Relaxed surfaces of NP6Y8 (Fm-3m)

Miller indices refer to the conventional cell with roughly a = 11.2 Å. A slab's termination, or an adsorbate's site, needn't be the most stable one. Unless it was free, the lattice is the bulk crystal's, which may come from another functional.

A (100) slab (2 N, 12 P and 16 Y atoms, net moment 1.4 μB), relaxed in r2SCAN with the first 15 atoms held:
30
Lattice="7.8919 0 0 0 7.8919 0 0 0 23.9097" pbc="T T F"
Y 0 0 10.201
Y 3.946 0 10.44
P 1.973 1.973 10.44
P 5.919 1.973 10.44
Y 0 3.946 10.44
P 1.973 5.919 10.44
P 5.919 5.919 10.44
Y 3.946 3.946 10.679
P 3.946 0 13.23
Y 2.142 2.142 13.23
Y 5.75 2.142 13.23
P 0 3.946 13.23
N 3.946 3.946 13.23
Y 2.142 5.75 13.23
Y 5.75 5.75 13.23
P 3.946 0 7.389
P 0 3.946 7.389
Y 1.754 1.754 7.755
Y 6.138 1.754 7.755
Y 1.754 6.138 7.755
Y 6.138 6.138 7.755
N 0 0 7.899
Y 3.946 3.946 15.75
Y 0 0 15.896
Y 3.946 0 15.938
Y 0 3.946 15.938
P 1.972 1.972 16.048
P 5.92 1.972 16.048
P 1.972 5.92 16.048
P 5.92 5.92 16.048
